Relaxed structures: Immm LiC(101) on Cc Cu2GeS3(010)

5 cells of LiC(101) on 2 of Cu2GeS3(010), with [10-1] along [001]; the film is strained by +4.4% and −3.7% in the plane and +0.2% along its normal. The learned potential PET-MAD placed the film on the substrate, for up to three pairs of terminations. DFT then relaxed up to 6 Å on each side of the interface, with the rest of the substrate held and the rest of the film rigid, and the same atoms of each slab alone.

The interface (70 C, 32 Cu, 16 Ge, 70 Li and 48 S atoms), relaxed in r2SCAN+rVV10:
236
Lattice="2.0957 6.0674 0 -10.7054 6.0674 0 0 0 56" pbc="T T F"
S -8.454 5.29 6.971
S -2.054 5.29 6.971
S 0.081 2.336 7.065
S -4.224 8.403 7.065
Ge -1.783 3.259 7.652
Ge -6.088 9.326 7.652
Cu -10.279 6.306 7.759
Cu -3.878 6.306 7.759
S -3.148 2.242 9.02
Cu -7.535 6.007 8.963
Cu -1.135 6.007 8.963
S -7.453 8.309 9.02
Cu -9.623 9.053 9.043
Cu -3.222 9.053 9.043
S -5.34 5.287 9.113
S 1.06 5.287 9.113
S 0.01 2.219 10.938
Cu -2.147 3.042 10.922
S -8.504 5.325 10.921
S -2.104 5.325 10.921
Ge -4.224 5.94 10.892
S -4.294 8.287 10.938
Cu -6.452 9.11 10.922
Ge -8.528 12.007 10.892
S -3.15 2.277 12.81
S -5.353 5.258 12.789
S 1.048 5.258 12.789
Cu -7.505 6.067 12.818
Cu -1.104 6.067 12.818
S -7.455 8.344 12.81
Ge -9.566 8.985 12.844
Ge -3.166 8.985 12.844
S 0.023 2.263 14.63
Cu -10.672 6.066 14.638
Cu -4.272 6.066 14.638
S -4.282 8.33 14.63
Cu -2.119 3.032 14.683
S -8.53 5.297 14.691
S -2.129 5.297 14.691
Cu -6.424 9.099 14.683
S -3.2 2.224 16.532
Cu -5.352 3.033 16.503
Cu 1.048 3.033 16.503
S -5.302 5.311 16.511
S 1.099 5.311 16.511
Ge -7.414 5.951 16.477
Ge -1.013 5.951 16.477
S -7.505 8.292 16.532
Cu 0 -0.001 18.403
S 0.051 2.277 18.395
Ge -2.061 2.917 18.429
S -8.553 5.258 18.374
S -2.153 5.258 18.374
Cu -4.304 6.067 18.403
S -4.254 8.344 18.395
Ge -6.366 8.985 18.429
S -3.177 2.263 20.215
Cu -7.472 6.066 20.223
Cu -1.071 6.066 20.223
S -7.482 8.33 20.215
Cu -5.32 3.032 20.268
S -5.329 5.297 20.276
S 1.071 5.297 20.276
Cu -9.624 9.099 20.268
S 0 2.224 22.117
Cu -2.152 3.033 22.088
S -8.502 5.311 22.096
S -2.102 5.311 22.096
Ge -4.213 5.951 22.062
S -4.305 8.292 22.117
Cu -6.457 9.101 22.088
Ge -8.518 12.018 22.062
S -3.153 2.283 23.974
S -5.332 5.255 23.976
S 1.043 5.252 23.969
Cu -7.479 6.041 23.995
Cu -1.11 6.066 24.023
S -7.464 8.317 23.956
Ge -9.564 8.973 23.998
Ge -3.172 8.974 24.002
S -0.034 2.256 25.766
S -8.533 5.223 25.831
Cu -4.227 6.028 25.845
S -4.331 8.3 25.764
Cu -8.564 12.096 25.841
Cu -2.176 3.07 25.858
Cu -6.501 9.03 25.886
S -2.05 5.336 25.983
Cu -4.993 3.259 27.106
Cu -9.314 9.342 27.14
Ge -7.453 5.982 27.587
S -5.322 5.354 27.731
Ge -0.9 6.16 27.69
S -3.106 2.314 27.793
S 1.195 5.379 27.834
S -7.501 8.211 27.754
Li -10.135 6.967 28.991
C -8.235 5.328 29.293
C -1.438 5.76 29.541
Li -2.027 3.476 29.653
Li -2.985 7.785 29.857
Li -5.961 5.396 30.032
Li -7.519 9 29.978
C -8.526 4.926 30.439
C -0.298 2.361 30.577
C -9.751 8.386 30.629
C -1.392 5.812 30.785
C -4.914 7.172 30.773
C -6.113 7.522 30.846
C -3.81 3.289 30.878
C -4.976 3.733 30.89
Li 0.401 4.43 31.199
Li -2.318 1.871 31.443
Li -8.165 7.021 31.396
Li -4.913 9.341 31.448
Li -3.601 5.543 31.458
Li -7.038 10.774 32.737
Li 0.245 2.207 32.862
Li -1.175 5.873 32.986
Li -5.713 7.145 32.996
Li -4.465 3.444 33.05
C 0.349 4.416 33.539
C -9.128 10.259 33.454
C -1.808 1.675 33.621
C -7.803 6.592 33.626
C -9.029 6.837 33.605
C -3.032 1.925 33.695
C -3.129 5.331 33.709
C -4.34 5.635 33.722
C -4.433 9.027 33.726
C -5.642 9.336 33.652
Li -0.357 0.225 34.339
Li -7.692 8.796 34.321
Li -1.677 3.849 34.367
Li -6.391 5.125 34.391
Li -3.007 7.52 34.411
Li -2.505 1.714 35.91
Li 0.893 4.141 35.91
Li -3.808 5.355 35.91
Li -8.509 6.568 35.91
Li -5.111 8.995 35.91
C -1.145 3.674 36.621
C -2.386 3.822 36.65
C -5.846 4.887 36.621
C -7.088 5.035 36.65
C -10.548 6.101 36.621
C 1.012 6.249 36.65
C -2.448 7.314 36.621
C -3.689 7.462 36.65
C -7.149 8.528 36.621
C -8.39 8.676 36.65
Li 0.274 2.143 37.356
Li -4.427 3.357 37.356
Li -1.028 5.784 37.356
Li -5.73 6.997 37.356
Li -7.033 10.637 37.356
Li -1.853 3.602 38.889
Li -6.554 4.816 38.889
Li 1.546 6.029 38.889
Li -3.156 7.243 38.889
Li -7.857 8.456 38.889
C -0.431 2.069 39.628
C -3.892 3.135 39.599
C -5.133 3.283 39.628
C -0.493 5.562 39.599
C -1.734 5.71 39.628
C -5.194 6.776 39.599
C -6.435 6.923 39.628
C -9.896 7.989 39.599
C -6.497 10.416 39.599
C -7.738 10.564 39.628
Li -2.472 1.604 40.335
Li 0.926 4.031 40.335
Li -3.775 5.245 40.335
Li -8.476 6.458 40.335
Li -5.078 8.885 40.335
Li 0.102 1.85 41.868
Li -4.599 3.063 41.868
Li -1.201 5.49 41.868
Li -5.902 6.704 41.868
Li -7.205 10.344 41.868
C -1.936 1.383 42.578
C 0.221 3.957 42.607
C -3.239 5.023 42.578
C -4.481 5.171 42.607
C -7.941 6.237 42.578
C -9.182 6.384 42.607
C -1.082 7.598 42.607
C -4.542 8.664 42.578
C -5.783 8.811 42.607
C -9.243 9.877 42.578
Li -1.82 3.492 43.314
Li -6.521 4.706 43.314
Li 1.579 5.919 43.314
Li -3.123 7.133 43.314
Li -7.824 8.346 43.314
Li 0.727 3.76 44.84
Li -3.974 4.973 44.84
Li -8.676 6.186 44.84
Li -0.576 7.4 44.84
Li -5.277 8.614 44.84
C -1.317 3.239 45.545
C -6.018 4.452 45.545
C -2.619 6.879 45.545
C -7.321 8.093 45.545
C -8.623 11.733 45.545
C -2.538 3.491 45.569
C -7.239 4.705 45.569
C 0.86 5.918 45.569
C -3.841 7.131 45.569
C -8.542 8.345 45.569
Li 0.117 1.745 46.289
Li -4.585 2.958 46.289
Li -1.186 5.385 46.289
Li -5.888 6.599 46.289
Li -7.19 10.239 46.289
Li -2.011 3.231 47.823
Li -6.713 4.444 47.823
Li 1.387 5.658 47.823
Li -3.314 6.871 47.823
Li -8.015 8.085 47.823
C -4.082 2.666 48.531
C -0.683 5.093 48.531
C -5.385 6.307 48.531
C -10.086 7.52 48.531
C -6.687 9.947 48.531
C -0.6 1.722 48.555
C -1.902 5.363 48.555
C -6.604 6.576 48.555
C -3.205 9.003 48.555
C -7.906 10.217 48.555
Li 0.725 3.561 49.066
Li -3.977 4.774 49.066
Li -8.678 5.988 49.066
Li -0.578 7.201 49.066
Li -5.279 8.415 49.066

The strained slab of Immm LiC(101) alone (70 C and 70 Li atoms), relaxed in r2SCAN+rVV10:
140
Lattice="2.0957 6.0674 0 -10.7054 6.0674 0 0 0 32" pbc="T T F"
Li -0.432 0.4 6.532
Li -1.734 4.041 6.532
Li -6.436 5.254 6.532
Li -3.037 7.681 6.532
Li -7.739 8.895 6.532
C -3.806 3.471 7.03
C -0.407 5.898 7.031
C -5.108 7.111 7.031
C -9.81 8.325 7.031
C -6.411 10.752 7.031
C -0.325 2.525 7.066
C -5.027 3.738 7.066
C -1.628 6.165 7.066
C -6.329 7.379 7.066
C -7.632 11.019 7.066
Li -2.392 1.976 7.778
Li 1.006 4.403 7.778
Li -3.695 5.617 7.778
Li -8.396 6.83 7.778
Li -4.998 9.257 7.778
Li 0.194 2.241 9.323
Li -4.508 3.454 9.323
Li -1.109 5.881 9.323
Li -5.81 7.095 9.324
Li -7.113 10.735 9.323
C -1.852 1.711 10.033
C -3.074 1.976 10.05
C 0.324 4.403 10.05
C -3.155 5.352 10.033
C -4.377 5.616 10.05
C -7.856 6.566 10.033
C -9.078 6.83 10.05
C -4.458 8.992 10.033
C -5.68 9.257 10.049
C -9.159 10.206 10.033
Li -0.42 0.238 10.766
Li -1.723 3.878 10.766
Li -6.424 5.091 10.765
Li -3.026 7.518 10.766
Li -7.727 8.732 10.766
Li -2.563 1.706 12.299
Li 0.836 4.133 12.299
Li -3.866 5.347 12.299
Li -8.567 6.56 12.299
Li -5.168 8.987 12.299
C -1.203 3.666 13.009
C -2.444 3.813 13.038
C -5.904 4.879 13.009
C -7.145 5.027 13.038
C -10.606 6.093 13.009
C 0.954 6.24 13.038
C -2.506 7.306 13.009
C -3.747 7.454 13.038
C -7.207 8.52 13.009
C -8.448 8.667 13.038
Li 0.216 2.135 13.745
Li -4.485 3.348 13.745
Li -1.086 5.775 13.745
Li -5.788 6.989 13.745
Li -7.09 10.629 13.745
Li -1.911 3.594 15.277
Li -6.612 4.808 15.277
Li 1.488 6.021 15.277
Li -3.214 7.235 15.277
Li -7.915 8.448 15.277
C -0.489 2.061 16.017
C -3.949 3.127 15.988
C -5.191 3.275 16.017
C -0.551 5.554 15.988
C -1.792 5.702 16.017
C -5.252 6.767 15.988
C -6.493 6.915 16.017
C -9.953 7.981 15.988
C -6.555 10.408 15.988
C -7.796 10.555 16.017
Li -2.53 1.596 16.724
Li 0.869 4.023 16.724
Li -3.833 5.236 16.724
Li -8.534 6.45 16.724
Li -5.135 8.877 16.724
Li 0.044 1.842 18.256
Li -4.657 3.055 18.256
Li -1.259 5.482 18.256
Li -5.96 6.696 18.256
Li -7.263 10.336 18.256
C -1.994 1.374 18.966
C 0.163 3.949 18.995
C -3.297 5.015 18.966
C -4.538 5.162 18.995
C -7.999 6.228 18.966
C -9.24 6.376 18.995
C -1.14 7.59 18.995
C -4.6 8.655 18.966
C -5.841 8.803 18.995
C -9.301 9.869 18.966
Li -1.878 3.484 19.702
Li -6.579 4.697 19.702
Li 1.521 5.911 19.702
Li -3.181 7.125 19.702
Li -7.882 8.338 19.702
Li 0.669 3.751 21.228
Li -4.032 4.965 21.228
Li -8.734 6.178 21.228
Li -0.634 7.392 21.228
Li -5.335 8.605 21.228
C -1.374 3.231 21.933
C -6.076 4.444 21.933
C -2.677 6.871 21.933
C -7.378 8.084 21.933
C -8.681 11.725 21.933
C -2.596 3.483 21.957
C -7.297 4.696 21.957
C 0.803 5.91 21.957
C -3.899 7.123 21.957
C -8.6 8.337 21.957
Li 0.059 1.736 22.678
Li -4.643 2.95 22.678
Li -1.244 5.377 22.678
Li -5.945 6.59 22.678
Li -7.248 10.231 22.678
Li -2.069 3.223 24.212
Li -6.771 4.436 24.212
Li 1.329 5.65 24.212
Li -3.372 6.863 24.212
Li -8.073 8.076 24.212
C -0.657 1.714 24.944
C -4.14 2.658 24.919
C -0.741 5.085 24.919
C -1.96 5.355 24.944
C -5.442 6.298 24.919
C -6.662 6.568 24.944
C -10.144 7.512 24.919
C -3.263 8.995 24.944
C -6.745 9.939 24.919
C -7.964 10.209 24.944
Li 0.667 3.553 25.454
Li -4.035 4.766 25.454
Li -8.736 5.98 25.454
Li -0.636 7.193 25.454
Li -5.337 8.406 25.454
